Relaxed structures from a DFT study of the etch step (*CH2)2(*O)SiF + H(g) → (*CH2)(*O)SiF• + *CH3 (H• breaking the Si-C back bond, from the C side; CH2 in place of two of the site's O neighbours) on α-cristobalite SiO2(101) with 4.9 single silanols per nm²

They can include metastable forms and reference structures, such as a clean host or a free molecule. Learned potentials proposed many of the starting structures, and made any amorphous part.

A slab (C2FH20O61Si32, net moment 1 μB), relaxed in r2SCAN+rVV10 with the first 40 atoms held:
116
Lattice="12.8567 0 0 -2.0524 12.6918 0 0 0 22.5" pbc="T T F"
H 7.08 2.814 6
H 3.353 5.987 6
H -0.375 9.16 6
H 8.755 12.333 6
H 1.73 0.184 6.474
H 10.859 3.357 6.474
H 7.132 6.53 6.474
H 3.405 9.703 6.474
O 5.86 1.102 7.332
O 2.133 4.275 7.332
O 11.262 7.448 7.332
O 7.535 10.621 7.332
Si 6.589 2.542 7.355
Si 2.862 5.715 7.355
Si -0.866 8.888 7.355
Si 8.264 12.061 7.355
Si 2.254 0.295 7.843
O 9.267 0.518 7.774
Si 11.383 3.467 7.843
O 5.539 3.691 7.774
Si 7.656 6.64 7.843
O 1.812 6.864 7.774
Si 3.929 9.813 7.843
O 10.941 10.037 7.774
O 0 2.816 7.898
O 9.129 5.989 7.898
O 5.402 9.162 7.898
O 1.675 12.335 7.898
Si 5.232 0.017 8.345
O 2.383 1.84 8.29
Si 1.505 3.19 8.345
O 11.512 5.013 8.29
Si 10.634 6.363 8.345
O 7.785 8.186 8.29
Si 6.907 9.536 8.345
O 4.058 11.358 8.29
O 7.806 2.577 8.414
O 4.078 5.75 8.414
O 0.351 8.923 8.414
O 9.481 12.096 8.414
Si 10.779 11.24 8.847
Si 9.1 1.713 8.863
O 10.407 2.668 8.866
Si 5.378 4.891 8.852
O 6.679 5.848 8.864
Si 1.649 8.065 8.851
O 2.954 9.019 8.866
O -0.773 12.191 8.864
O 5.241 0.633 9.838
O 1.57 3.914 9.783
O 10.665 7.01 9.821
O 6.916 10.15 9.837
O 5.205 4.301 10.348
O 10.566 10.672 10.344
O 8.887 1.141 10.368
O 1.439 7.5 10.351
O 0.314 2.148 11.165
Si 0.933 3.638 11.228
O 9.18 5.365 11.22
Si 4.536 0.435 11.28
Si 9.993 6.765 11.26
O 5.528 8.455 11.302
Si 6.272 9.892 11.29
O 1.718 11.688 11.282
O 3.448 1.639 11.502
O -0.174 4.76 11.574
O 9 7.986 11.609
O 5.238 11.082 11.64
O 11.053 0.801 11.843
Si 9.53 1.346 11.855
Si 5.688 4.483 11.884
Si 1.937 7.667 11.882
Si 11.093 10.854 11.861
O -0.317 10.165 12.041
O 7.17 3.873 12.12
O 3.405 7.035 12.069
O 9.598 2.939 12.185
Si 12.563 1.125 12.262
Si 8.719 4.282 12.34
O 5.78 6.035 12.293
O 2.059 9.227 12.307
O -1.549 12.411 12.251
H 6.261 1.603 12.405
O 2.081 3.74 12.363
O 11.15 6.751 12.391
Si 4.938 7.412 12.402
O 7.448 9.951 12.404
Si 1.206 10.595 12.36
C 5.784 0.637 12.605
Si 3.317 2.746 12.683
Si -0.388 5.879 12.732
O 4.66 3.642 12.816
O 0.886 6.869 12.825
Si 8.775 9.101 12.764
O 10.032 10.12 12.838
Si 5.099 12.139 12.87
C 8.691 0.394 13.201
H 5.292 0.745 13.577
H 7.4 12.407 13.6
O -0.186 1.832 13.732
O 8.936 4.933 13.82
O 1.363 11.308 13.825
O 5.019 8.031 13.892
H 8.45 1.097 14.007
H 0.701 1.817 14.119
O 2.908 1.999 14.08
H 9.847 4.919 14.145
O -0.733 5.136 14.141
H 3.156 1.073 14.181
H 5.878 8.285 14.243
O 8.477 8.394 14.194
F 4.735 11.276 14.17
H -0.4 4.238 14.252
H 8.784 7.492 14.327
H 1.847 10.817 14.494
H 9.363 12.049 14.772

A slab (C2FH20O61Si32, net moment 1 μB), relaxed in r2SCAN+rVV10 with the first 40 atoms held:
116
Lattice="12.8567 0 0 -2.0524 12.6918 0 0 0 22.5" pbc="T T F"
H 7.08 2.814 6
H 3.353 5.987 6
H -0.375 9.16 6
H 8.755 12.333 6
H 1.73 0.184 6.474
H 10.859 3.357 6.474
H 7.132 6.53 6.474
H 3.405 9.703 6.474
O 5.86 1.102 7.332
O 2.133 4.275 7.332
O 11.262 7.448 7.332
O 7.535 10.621 7.332
Si 6.589 2.542 7.355
Si 2.862 5.715 7.355
Si -0.866 8.888 7.355
Si 8.264 12.061 7.355
Si 2.254 0.295 7.843
O 9.267 0.518 7.774
Si 11.383 3.467 7.843
O 5.539 3.691 7.774
Si 7.656 6.64 7.843
O 1.812 6.864 7.774
Si 3.929 9.813 7.843
O 10.941 10.037 7.774
O 0 2.816 7.898
O 9.129 5.989 7.898
O 5.402 9.162 7.898
O 1.675 12.335 7.898
Si 5.232 0.017 8.345
O 2.383 1.84 8.29
Si 1.505 3.19 8.345
O 11.512 5.013 8.29
Si 10.634 6.363 8.345
O 7.785 8.186 8.29
Si 6.907 9.536 8.345
O 4.058 11.358 8.29
O 7.806 2.577 8.414
O 4.078 5.75 8.414
O 0.351 8.923 8.414
O 9.481 12.096 8.414
Si 5.377 4.893 8.847
Si 10.779 11.242 8.848
Si 9.101 1.718 8.865
O 10.41 2.665 8.861
O 6.677 5.851 8.86
Si 1.644 8.063 8.852
O 2.95 9.017 8.863
O -0.774 12.191 8.861
O 5.188 0.602 9.848
O 1.593 3.925 9.775
O 10.787 6.984 9.813
O 6.915 10.093 9.881
O 5.202 4.3 10.339
O 1.404 7.501 10.347
O 8.898 1.201 10.395
O 10.539 10.715 10.351
O 0.288 2.199 11.159
Si 0.939 3.675 11.213
O 9.018 5.596 11.176
Si 10.06 6.831 11.227
Si 4.404 0.445 11.261
O 5.239 8.631 11.299
O 1.498 11.741 11.253
O 3.414 1.734 11.449
Si 6.316 9.839 11.362
O -0.162 4.802 11.536
O 9.286 8.198 11.487
Si 9.534 1.589 11.847
O 11.008 0.928 11.95
Si 5.668 4.556 11.867
Si 1.848 7.703 11.889
Si 10.998 10.936 11.883
O 9.676 3.205 11.97
O 5.774 11.243 11.983
O 7.158 3.98 12.136
O 3.298 7.048 12.116
O -0.463 10.162 12.127
H 6.526 0.905 12.168
O 5.714 6.138 12.191
O -1.583 12.49 12.235
Si 12.55 1.209 12.287
Si 8.695 4.451 12.276
O 1.945 9.277 12.27
O 2.068 3.795 12.366
O 11.109 6.655 12.433
Si 4.822 7.482 12.384
Si 1.069 10.633 12.353
O 7.364 9.401 12.526
C 5.628 0.487 12.614
Si 3.313 2.808 12.663
O 4.653 3.708 12.81
Si -0.394 5.846 12.753
O 0.809 6.919 12.85
Si 8.908 9.038 12.807
O 9.847 10.355 12.861
H 3.789 12.178 12.976
C 8.659 0.98 13.35
Si 6.367 11.833 13.419
H 5.359 1.1 13.474
H 7.747 1.534 13.576
O -0.135 1.921 13.75
O 8.947 5.035 13.78
O 1.281 11.374 13.796
O 4.934 8.038 13.899
O 2.912 2.036 14.049
H 9.38 1.22 14.144
H 0.768 1.9 14.103
O -0.677 5.048 14.14
H 9.863 5.003 14.091
H 3.209 1.125 14.161
H -0.4 4.124 14.184
H 8.874 7.286 14.207
O 9.037 8.237 14.2
H 5.76 8.433 14.188
H 1.395 10.818 14.569
F 5.301 11.437 14.553

A slab (C2FH20O61Si32, net moment 1 μB), relaxed in r2SCAN+rVV10 with the first 40 atoms held:
116
Lattice="12.8567 0 0 -2.0524 12.6918 0 0 0 22.5" pbc="T T F"
H 7.08 2.814 6
H 3.353 5.987 6
H -0.375 9.16 6
H 8.755 12.333 6
H 1.73 0.184 6.474
H 10.859 3.357 6.474
H 7.132 6.53 6.474
H 3.405 9.703 6.474
O 5.86 1.102 7.332
O 2.133 4.275 7.332
O 11.262 7.448 7.332
O 7.535 10.621 7.332
Si 6.589 2.542 7.355
Si 2.862 5.715 7.355
Si -0.866 8.888 7.355
Si 8.264 12.061 7.355
Si 2.254 0.295 7.843
O 9.267 0.518 7.774
Si 11.383 3.467 7.843
O 5.539 3.691 7.774
Si 7.656 6.64 7.843
O 1.812 6.864 7.774
Si 3.929 9.813 7.843
O 10.941 10.037 7.774
O 0 2.816 7.898
O 9.129 5.989 7.898
O 5.402 9.162 7.898
O 1.675 12.335 7.898
Si 5.232 0.017 8.345
O 2.383 1.84 8.29
Si 1.505 3.19 8.345
O 11.512 5.013 8.29
Si 10.634 6.363 8.345
O 7.785 8.186 8.29
Si 6.907 9.536 8.345
O 4.058 11.358 8.29
O 7.806 2.577 8.414
O 4.078 5.75 8.414
O 0.351 8.923 8.414
O 9.481 12.096 8.414
Si 5.376 4.894 8.848
Si 10.779 11.242 8.846
Si 9.101 1.716 8.867
O 10.41 2.664 8.86
O 6.677 5.851 8.86
Si 1.644 8.064 8.851
O 2.951 9.016 8.863
O -0.772 12.191 8.862
O 5.199 0.61 9.844
O 1.6 3.922 9.776
O 10.776 6.973 9.821
O 6.912 10.095 9.876
O 5.194 4.314 10.344
O 1.396 7.509 10.346
O 10.541 10.709 10.347
O 8.902 1.19 10.395
O 0.28 2.194 11.144
Si 0.941 3.665 11.211
O 9.021 5.591 11.208
Si 10.07 6.821 11.249
Si 4.434 0.444 11.265
O 5.254 8.633 11.331
O 1.564 11.719 11.261
Si 6.333 9.842 11.361
O 3.417 1.71 11.455
O -0.152 4.795 11.537
O 9.313 8.195 11.521
Si 9.539 1.575 11.85
Si 5.667 4.545 11.875
Si 1.863 7.691 11.883
Si 11.027 10.933 11.869
O 11.014 0.91 11.953
O 9.676 3.19 11.966
O 5.767 11.239 11.977
H 6.6 0.747 12.125
O 7.154 3.955 12.118
O 3.317 7.035 12.074
O -0.43 10.156 12.092
O 5.716 6.12 12.239
O -1.555 12.489 12.212
Si 12.558 1.198 12.276
Si 8.689 4.43 12.288
O 1.974 9.261 12.291
Si 1.096 10.62 12.35
O 2.066 3.769 12.369
O 11.126 6.634 12.448
Si 4.835 7.469 12.399
O 7.407 9.451 12.503
C 5.662 0.508 12.616
Si 3.314 2.789 12.666
O 4.65 3.693 12.811
Si -0.372 5.833 12.762
O 0.831 6.909 12.85
Si 8.934 9.062 12.823
O 9.903 10.356 12.875
H 3.707 12.245 13.123
C 8.665 0.96 13.358
H 5.477 1.272 13.371
Si 6.388 11.809 13.407
H 7.753 1.512 13.582
O -0.121 1.907 13.74
O 8.897 4.969 13.809
O 1.275 11.367 13.796
O 5.042 7.97 13.924
H 9.387 1.202 14.149
H 0.784 1.885 14.09
O 2.925 2.015 14.055
H 9.809 5.064 14.111
H 3.234 1.108 14.164
H -0.387 4.099 14.176
O -0.618 5.037 14.154
O 9.064 8.305 14.239
H 4.922 8.895 14.152
H 8.566 7.492 14.371
F 5.319 11.345 14.526
H 1.137 10.839 14.586

A slab (C2FH20O61Si32, net moment 1 μB), relaxed in r2SCAN+rVV10 with the first 40 atoms held:
116
Lattice="12.8567 0 0 -2.0524 12.6918 0 0 0 22.5" pbc="T T F"
H 7.08 2.814 6
H 3.353 5.987 6
H -0.375 9.16 6
H 8.755 12.333 6
H 1.73 0.184 6.474
H 10.859 3.357 6.474
H 7.132 6.53 6.474
H 3.405 9.703 6.474
O 5.86 1.102 7.332
O 2.133 4.275 7.332
O 11.262 7.448 7.332
O 7.535 10.621 7.332
Si 6.589 2.542 7.355
Si 2.862 5.715 7.355
Si -0.866 8.888 7.355
Si 8.264 12.061 7.355
Si 2.254 0.295 7.843
O 9.267 0.518 7.774
Si 11.383 3.467 7.843
O 5.539 3.691 7.774
Si 7.656 6.64 7.843
O 1.812 6.864 7.774
Si 3.929 9.813 7.843
O 10.941 10.037 7.774
O 0 2.816 7.898
O 9.129 5.989 7.898
O 5.402 9.162 7.898
O 1.675 12.335 7.898
Si 5.232 0.017 8.345
O 2.383 1.84 8.29
Si 1.505 3.19 8.345
O 11.512 5.013 8.29
Si 10.634 6.363 8.345
O 7.785 8.186 8.29
Si 6.907 9.536 8.345
O 4.058 11.358 8.29
O 7.806 2.577 8.414
O 4.078 5.75 8.414
O 0.351 8.923 8.414
O 9.481 12.096 8.414
Si 5.377 4.895 8.845
Si 10.779 11.242 8.848
Si 9.1 1.715 8.866
O 10.41 2.663 8.861
O 6.678 5.851 8.861
Si 1.643 8.063 8.851
O 2.951 9.015 8.863
O -0.773 12.192 8.862
O 5.182 0.619 9.843
O 1.607 3.911 9.781
O 10.793 6.972 9.819
O 6.915 10.1 9.874
O 5.202 4.316 10.343
O 1.395 7.495 10.341
O 8.89 1.183 10.389
O 10.543 10.716 10.352
O 0.307 2.163 11.148
Si 0.957 3.638 11.217
O 9.067 5.563 11.201
Si 4.453 0.424 11.281
Si 10.099 6.806 11.251
O 5.267 8.629 11.32
O 1.59 11.7 11.277
Si 6.348 9.836 11.364
O 3.418 1.678 11.518
O 9.329 8.169 11.527
O -0.145 4.757 11.552
Si 9.552 1.546 11.837
O 11.026 0.868 11.892
Si 5.705 4.56 11.861
Si 1.884 7.669 11.872
Si 11.055 10.908 11.871
O 9.703 3.16 11.966
O 3.342 7.004 12.033
O 5.781 11.223 11.999
H 6.655 0.625 12.085
O 7.182 3.947 12.099
O -0.398 10.139 12.059
O 5.764 6.132 12.225
O -1.534 12.465 12.245
Si 12.557 1.162 12.259
Si 8.722 4.407 12.28
O 2.007 9.233 12.281
O 2.084 3.744 12.375
O 11.159 6.622 12.447
Si 4.849 7.462 12.38
Si 1.127 10.587 12.372
O 7.432 9.437 12.491
C 5.71 0.505 12.602
Si 3.361 2.803 12.678
O 4.682 3.727 12.813
Si -0.346 5.812 12.767
O 0.87 6.87 12.845
Si 8.952 9.043 12.825
O 9.934 10.326 12.878
H 3.689 12.289 13.199
H 5.582 1.347 13.28
C 8.706 0.935 13.36
Si 6.403 11.787 13.432
H 7.798 1.492 13.591
O -0.18 1.883 13.729
O 8.916 4.944 13.803
O 5.04 7.953 13.91
O 1.321 11.165 13.876
H 9.439 1.18 14.139
O 3.096 2.006 14.091
H 9.824 5.07 14.107
H 1.084 12.08 14.05
H 0.668 1.762 14.172
H -0.419 4.067 14.152
O -0.587 5.018 14.164
O 9.066 8.286 14.242
H 4.726 8.82 14.178
H 8.534 7.497 14.381
F 5.321 11.376 14.553
H 3.428 2.417 14.893

A slab (C2FH20O61Si32, net moment 1 μB), relaxed in r2SCAN+rVV10 with the first 40 atoms held:
116
Lattice="12.8567 0 0 -2.0524 12.6918 0 0 0 22.5" pbc="T T F"
H 7.08 2.814 6
H 3.353 5.987 6
H -0.375 9.16 6
H 8.755 12.333 6
H 1.73 0.184 6.474
H 10.859 3.357 6.474
H 7.132 6.53 6.474
H 3.405 9.703 6.474
O 5.86 1.102 7.332
O 2.133 4.275 7.332
O 11.262 7.448 7.332
O 7.535 10.621 7.332
Si 6.589 2.542 7.355
Si 2.862 5.715 7.355
Si -0.866 8.888 7.355
Si 8.264 12.061 7.355
Si 2.254 0.294 7.843
O 9.266 0.518 7.774
Si 11.383 3.467 7.843
O 5.539 3.691 7.774
Si 7.656 6.64 7.843
O 1.812 6.864 7.774
Si 3.929 9.813 7.843
O 10.942 10.037 7.774
O 0 2.816 7.898
O 9.129 5.989 7.898
O 5.402 9.162 7.898
O 1.675 12.335 7.898
Si 5.232 0.017 8.345
O 2.383 1.84 8.29
Si 1.505 3.19 8.345
O 11.512 5.013 8.29
Si 10.634 6.363 8.345
O 7.785 8.186 8.29
Si 6.907 9.536 8.345
O 4.058 11.358 8.29
O 7.806 2.577 8.414
O 4.078 5.75 8.414
O 0.351 8.923 8.414
O 9.48 12.096 8.414
Si 10.774 11.242 8.847
Si 9.098 1.711 8.868
O 10.409 2.659 8.854
Si 5.376 4.889 8.854
O 6.678 5.845 8.861
Si 1.651 8.063 8.856
O 2.955 9.018 8.866
O -0.772 12.186 8.864
O 1.613 3.942 9.767
O 10.695 7.035 9.809
O 6.876 10.15 9.84
O 5.253 0.596 9.852
O 5.204 4.283 10.347
O 10.51 10.71 10.347
O 8.903 1.168 10.394
O 1.463 7.497 10.361
O 0.392 2.173 11.14
Si 1.011 3.658 11.222
O 9.006 5.633 11.233
O 5.688 8.253 11.243
O 1.689 11.604 11.227
Si 4.536 0.331 11.278
Si 10.008 6.896 11.252
Si 6.249 9.771 11.275
O 3.462 1.537 11.52
O -0.106 4.761 11.582
O 9.151 8.212 11.583
O 5.035 10.773 11.67
O 11.098 0.886 11.805
Si 9.643 1.601 11.79
O 9.808 3.224 11.78
Si 5.733 4.379 11.876
Si 1.946 7.672 11.9
Si 11.052 10.915 11.854
O 7.248 3.824 12.031
O -0.405 10.132 11.991
O 3.437 7.093 12.097
H 6.548 1.139 12.241
Si 12.612 1.173 12.235
Si 8.762 4.377 12.221
O -1.5 12.463 12.213
O 2.187 3.726 12.336
O 1.979 9.225 12.339
Si 1.104 10.576 12.339
O 5.745 5.901 12.385
O 11.163 6.74 12.377
Si 5.002 7.331 12.402
O 7.395 9.982 12.399
C 5.817 0.413 12.61
Si 3.362 2.664 12.68
Si -0.373 5.873 12.728
O 4.762 3.466 12.804
O 0.91 6.85 12.84
Si 8.775 9.237 12.773
O 9.97 10.319 12.899
Si 4.686 11.561 13.058
C 8.921 1.181 13.428
H 5.414 0.833 13.537
H 8.769 0.11 13.593
H 8.011 1.717 13.69
O -0.15 1.88 13.708
O 8.996 4.806 13.771
O 5.177 8.04 13.846
O 1.118 11.343 13.787
F 3.715 10.671 13.988
H 3.04 0.969 14.105
H 9.702 1.496 14.13
H 0.732 1.854 14.109
O 2.919 1.928 14.073
H 9.919 4.853 14.059
O -0.746 5.124 14.128
H -0.412 4.226 14.236
H 6.071 8.112 14.2
O 8.456 8.47 14.17
H 1.839 11.06 14.36
H 9.04 7.767 14.465

A slab (C2FH20O61Si32, net moment 1 μB), relaxed in r2SCAN+rVV10 with the first 40 atoms held:
116
Lattice="12.8567 0 0 -2.0524 12.6918 0 0 0 22.5" pbc="T T F"
H 7.08 2.814 6
H 3.353 5.987 6
H -0.375 9.16 6
H 8.755 12.333 6
H 1.73 0.184 6.474
H 10.859 3.357 6.474
H 7.132 6.53 6.474
H 3.405 9.703 6.474
O 5.86 1.102 7.332
O 2.133 4.275 7.332
O 11.262 7.448 7.332
O 7.535 10.621 7.332
Si 6.589 2.542 7.355
Si 2.862 5.715 7.355
Si -0.866 8.888 7.355
Si 8.264 12.061 7.355
Si 2.254 0.295 7.843
O 9.267 0.518 7.774
Si 11.383 3.467 7.843
O 5.539 3.691 7.774
Si 7.656 6.64 7.843
O 1.812 6.864 7.774
Si 3.929 9.813 7.843
O 10.941 10.037 7.774
O 0 2.816 7.898
O 9.129 5.989 7.898
O 5.402 9.162 7.898
O 1.675 12.335 7.898
Si 5.232 0.017 8.345
O 2.383 1.84 8.29
Si 1.505 3.19 8.345
O 11.512 5.013 8.29
Si 10.634 6.363 8.345
O 7.785 8.186 8.29
Si 6.907 9.536 8.345
O 4.058 11.358 8.29
O 7.806 2.577 8.414
O 4.078 5.75 8.414
O 0.351 8.923 8.414
O 9.481 12.096 8.414
Si 5.376 4.893 8.849
Si 10.779 11.243 8.847
Si 9.101 1.717 8.867
O 10.41 2.664 8.861
O 6.677 5.851 8.861
Si 1.644 8.064 8.851
O 2.951 9.016 8.863
O -0.773 12.191 8.862
O 5.198 0.607 9.847
O 1.597 3.926 9.773
O 10.777 6.975 9.82
O 6.916 10.089 9.878
O 5.194 4.314 10.345
O 1.394 7.511 10.347
O 10.542 10.712 10.349
O 8.899 1.195 10.395
O 0.283 2.2 11.148
Si 0.94 3.673 11.209
O 9.019 5.595 11.204
Si 10.067 6.825 11.246
Si 4.417 0.448 11.259
O 5.249 8.64 11.339
O 1.542 11.726 11.252
O 3.404 1.718 11.443
Si 6.338 9.839 11.364
O -0.156 4.802 11.535
O 9.309 8.199 11.515
Si 9.535 1.58 11.85
O 11.012 0.918 11.949
Si 5.662 4.545 11.878
Si 1.858 7.697 11.884
Si 11.021 10.938 11.873
O 9.671 3.195 11.97
O 5.793 11.248 11.973
O 7.152 3.962 12.123
O 3.312 7.041 12.078
O -0.438 10.16 12.104
H 6.463 1.098 12.233
O 5.705 6.12 12.242
O -1.562 12.494 12.217
Si 12.554 1.205 12.278
Si 8.687 4.438 12.288
O 1.968 9.269 12.289
Si 1.09 10.627 12.349
O 2.068 3.786 12.364
O 11.122 6.64 12.446
Si 4.83 7.473 12.405
O 7.403 9.438 12.513
C 5.627 0.52 12.62
Si 3.306 2.791 12.66
O 4.651 3.682 12.811
Si -0.377 5.839 12.761
Si 8.934 9.058 12.824
O 0.825 6.916 12.851
O 9.892 10.361 12.873
H 3.914 12.214 12.872
C 8.672 0.96 13.361
Si 6.418 11.809 13.405
H 5.281 0.995 13.537
H 7.753 1.495 13.597
O -0.129 1.915 13.741
O 8.902 4.985 13.806
O 1.283 11.382 13.79
O 5.032 7.972 13.93
O 2.896 2.015 14.042
H 3.172 1.095 14.137
H 9.394 1.208 14.149
H 0.778 1.903 14.088
H 9.816 5.062 14.108
H -0.395 4.105 14.175
O -0.628 5.042 14.152
O 9.075 8.295 14.234
H 4.956 8.902 14.155
H 8.614 7.459 14.353
F 5.352 11.331 14.52
H 1.198 10.849 14.584

A slab (C2FH20O61Si32, net moment 1 μB), relaxed in r2SCAN+rVV10 with the first 40 atoms held:
116
Lattice="12.8567 0 0 -2.0524 12.6918 0 0 0 22.5" pbc="T T F"
H 7.08 2.814 6
H 3.353 5.987 6
H -0.375 9.16 6
H 8.755 12.333 6
H 1.73 0.184 6.474
H 10.859 3.357 6.474
H 7.132 6.53 6.474
H 3.405 9.703 6.474
O 5.86 1.102 7.332
O 2.133 4.275 7.332
O 11.262 7.448 7.332
O 7.535 10.621 7.332
Si 6.589 2.542 7.355
Si 2.862 5.715 7.355
Si -0.866 8.888 7.355
Si 8.264 12.061 7.355
Si 2.254 0.295 7.843
O 9.267 0.518 7.774
Si 11.383 3.467 7.843
O 5.539 3.691 7.774
Si 7.656 6.64 7.843
O 1.812 6.864 7.774
Si 3.929 9.813 7.843
O 10.941 10.037 7.774
O 0 2.816 7.898
O 9.129 5.989 7.898
O 5.402 9.162 7.898
O 1.675 12.335 7.898
Si 5.232 0.017 8.345
O 2.383 1.84 8.29
Si 1.505 3.19 8.345
O 11.512 5.013 8.29
Si 10.634 6.363 8.345
O 7.785 8.186 8.29
Si 6.907 9.536 8.345
O 4.058 11.358 8.29
O 7.806 2.577 8.414
O 4.078 5.75 8.414
O 0.351 8.923 8.414
O 9.481 12.096 8.414
Si 5.377 4.893 8.847
Si 10.779 11.243 8.848
Si 9.101 1.717 8.866
O 10.41 2.665 8.861
O 6.677 5.851 8.86
Si 1.644 8.063 8.852
O 2.95 9.017 8.862
O -0.773 12.192 8.861
O 5.179 0.608 9.847
O 1.594 3.931 9.771
O 10.788 6.976 9.816
O 6.924 10.082 9.885
O 5.201 4.303 10.34
O 1.401 7.5 10.346
O 8.895 1.199 10.393
O 10.543 10.72 10.353
O 0.284 2.209 11.152
Si 0.933 3.686 11.207
O 9.003 5.611 11.189
Si 10.062 6.833 11.232
Si 4.387 0.469 11.257
O 5.231 8.641 11.308
O 1.498 11.755 11.27
O 3.386 1.75 11.441
Si 6.334 9.825 11.368
O -0.17 4.811 11.523
O 9.313 8.215 11.487
Si 9.527 1.591 11.845
O 11.006 0.938 11.945
Si 5.659 4.563 11.87
Si 1.842 7.705 11.888
Si 10.997 10.948 11.885
O 9.661 3.209 11.962
O 5.832 11.241 11.993
O 7.148 3.986 12.144
O 3.292 7.051 12.116
O -0.465 10.176 12.139
O 5.707 6.146 12.191
O -1.584 12.503 12.234
Si 12.546 1.221 12.283
Si 8.686 4.456 12.281
O 1.94 9.28 12.264
H 6.263 1.394 12.373
O 2.056 3.815 12.364
O 11.104 6.648 12.442
Si 4.814 7.487 12.389
Si 1.07 10.639 12.363
O 7.369 9.361 12.534
C 5.607 0.556 12.601
H 4.127 12.329 12.576
Si 3.297 2.822 12.661
O 4.641 3.715 12.809
Si -0.395 5.844 12.752
O 0.804 6.922 12.849
Si 8.924 9.04 12.812
O 9.838 10.375 12.86
C 8.674 0.973 13.356
Si 6.414 11.825 13.436
H 5.208 0.676 13.607
H 7.742 1.486 13.586
O -0.139 1.938 13.744
O 8.944 5.026 13.789
O 1.291 11.362 13.813
O 4.922 8.038 13.906
O 2.885 2.055 14.046
H 9.386 1.238 14.148
H 0.767 1.92 14.094
O -0.665 5.036 14.136
H 9.862 4.997 14.095
H 3.185 1.148 14.169
H -0.401 4.107 14.166
H 8.892 7.299 14.226
O 9.077 8.246 14.206
H 5.741 8.449 14.192
F 5.321 11.436 14.546
H 1.427 10.795 14.575

A slab (C2FH20O61Si32, net moment 1 μB), relaxed in r2SCAN+rVV10 with the first 40 atoms held:
116
Lattice="12.8567 0 0 -2.0524 12.6918 0 0 0 22.5" pbc="T T F"
H 7.08 2.814 6
H 3.353 5.987 6
H -0.375 9.16 6
H 8.755 12.333 6
H 1.73 0.184 6.474
H 10.859 3.357 6.474
H 7.132 6.53 6.474
H 3.405 9.703 6.474
O 5.86 1.102 7.332
O 2.133 4.275 7.332
O 11.262 7.448 7.332
O 7.535 10.621 7.332
Si 6.589 2.542 7.355
Si 2.862 5.715 7.355
Si -0.866 8.888 7.355
Si 8.264 12.061 7.355
Si 2.254 0.295 7.843
O 9.267 0.518 7.774
Si 11.383 3.467 7.843
O 5.539 3.691 7.774
Si 7.656 6.64 7.843
O 1.812 6.864 7.774
Si 3.929 9.813 7.843
O 10.941 10.037 7.774
O 0 2.816 7.898
O 9.129 5.989 7.898
O 5.402 9.162 7.898
O 1.675 12.335 7.898
Si 5.232 0.017 8.345
O 2.383 1.84 8.29
Si 1.505 3.19 8.345
O 11.512 5.013 8.29
Si 10.634 6.363 8.345
O 7.785 8.186 8.29
Si 6.907 9.536 8.345
O 4.058 11.358 8.29
O 7.806 2.577 8.414
O 4.078 5.75 8.414
O 0.351 8.923 8.414
O 9.481 12.096 8.414
Si 10.775 11.242 8.846
Si 9.098 1.711 8.867
O 10.408 2.66 8.854
Si 5.377 4.889 8.854
O 6.679 5.844 8.861
Si 1.651 8.063 8.856
O 2.955 9.019 8.866
O -0.772 12.186 8.864
O 1.611 3.942 9.767
O 10.693 7.034 9.81
O 6.877 10.151 9.84
O 5.254 0.597 9.851
O 5.204 4.282 10.346
O 10.511 10.707 10.346
O 8.904 1.165 10.392
O 1.464 7.497 10.361
O 0.392 2.175 11.142
Si 1.012 3.66 11.224
O 9.007 5.634 11.241
O 5.692 8.252 11.243
O 1.691 11.605 11.227
Si 4.537 0.333 11.277
Si 10.009 6.897 11.255
Si 6.251 9.771 11.274
O 3.463 1.538 11.521
O -0.104 4.763 11.586
O 9.153 8.214 11.587
O 5.037 10.772 11.67
O 11.1 0.883 11.803
Si 9.646 1.599 11.788
O 9.809 3.221 11.774
Si 5.734 4.378 11.875
Si 1.95 7.674 11.899
Si 11.056 10.915 11.85
O 7.249 3.821 12.029
O -0.402 10.13 11.988
O 3.44 7.094 12.096
H 6.553 1.138 12.233
Si 12.615 1.171 12.234
Si 8.763 4.372 12.222
O -1.494 12.462 12.207
O 2.189 3.727 12.336
O 1.984 9.227 12.339
Si 1.106 10.577 12.338
O 5.748 5.9 12.385
O 11.166 6.743 12.378
Si 5.005 7.33 12.401
O 7.397 9.983 12.399
C 5.821 0.415 12.607
Si 3.363 2.665 12.68
Si -0.37 5.878 12.73
O 4.763 3.466 12.804
O 0.913 6.853 12.841
Si 8.778 9.242 12.774
O 9.974 10.323 12.898
Si 4.687 11.563 13.056
C 8.929 1.18 13.428
H 5.422 0.84 13.533
H 8.806 0.107 13.603
H 8.007 1.696 13.687
O -0.149 1.87 13.71
O 8.995 4.789 13.775
O 5.181 8.039 13.846
O 1.119 11.344 13.785
F 3.719 10.674 13.989
H 3.042 0.968 14.103
H 9.702 1.522 14.125
H 0.733 1.846 14.11
O 2.921 1.928 14.073
H 9.917 4.847 14.063
O -0.744 5.135 14.133
H 6.075 8.107 14.201
O 8.458 8.482 14.175
H -0.395 4.244 14.255
H 1.834 11.058 14.364
H 9.069 7.818 14.501
